Ti3VCr2N2 (P-3m1)

This crystal was built from Ti3VAl2N2 (P3m1; itself a constructed crystal) by rearranging the Ti and V atoms into a pattern of space group P-3m1, then replacing Al by Cr.

Method
Structure relaxed by r2SCAN in the program VASP. Also run on that structure: N12 (VASP). Relaxed separately: PBEsol (VASP) and the machine-learned potential PET-OMat-S.

Computing times, on virtual CPUs of a shared Intel Xeon server
Method | k-points | One run
r2SCAN (VASP) | 13×13×1 | not given
r2SCAN (GPAW) | 13×13×1 | 87 min on 8 CPUs
PBEsol (VASP) | 13×13×1 | not given
N12 (VASP) | 13×13×1 | not given
MVS (VASP) | 13×13×1 | not given
PET-OMat-S | n/a | under 1 s on 1 CPU
One run is the wall time to compute the 16-atom cell from scratch, at fixed geometry with those k-points, plus any analysis of its bands, orbitals and charges, which differs between methods.

A machine-learned potential finds that this structure, once disturbed, distorts and gains at least 33 meV per atom. r2SCAN tends to overstate a metal's moments. N12 is a nonseparable gradient functional of the Minnesota family, fitted to molecules and solids. The density of states is a broadened average over interpolated bands, and can be 20% or more from the value at the Fermi level itself. Bulk Ti3VCr2N2 was computed with parallel spins. At its relaxed geometry under PBEsol, one antiparallel start ends within 15 meV per magnetic atom, so the true order is left open. That test may not hold for r2SCAN, which finds much larger moments.

Structure
Trigonal, P-3m1 (No. 164), with a = 2.930 Å, c = 27.074 Å
N 1a (0, 0, 0), 1b (0, 0, 1/2), 2c (0, 0, 0.2527)
Cr 2d (1/3, 2/3, 0.1263), 2d (2/3, 1/3, 0.3811)
Ti 2d (2/3, 1/3, 0.2074), 2d (1/3, 2/3, 0.2969), 2d (2/3, 1/3, 0.0449)
V 2d (1/3, 2/3, 0.4592)

Properties
Formation energy (eV/atom): PBEsol gives −0.765, PET-OMat-S gives −0.704
Spin moment per atom (μB): PBEsol gives 0.14, N12 gives 0.45
Volume per atom (Å³): PBEsol gives 11.55, PET-OMat-S gives 12.16
Density of states within 0.4 eV of E_F (states/eV per atom): PBEsol gives 0.90, N12 gives 1.06

The hybrid HSE06 in the program VASP has no result, as it failed a test of convergence.

Stability
At 0 K, PET-OMat-S finds it unstable, with imaginary vibration at the zone centre (down to 74i cm⁻¹).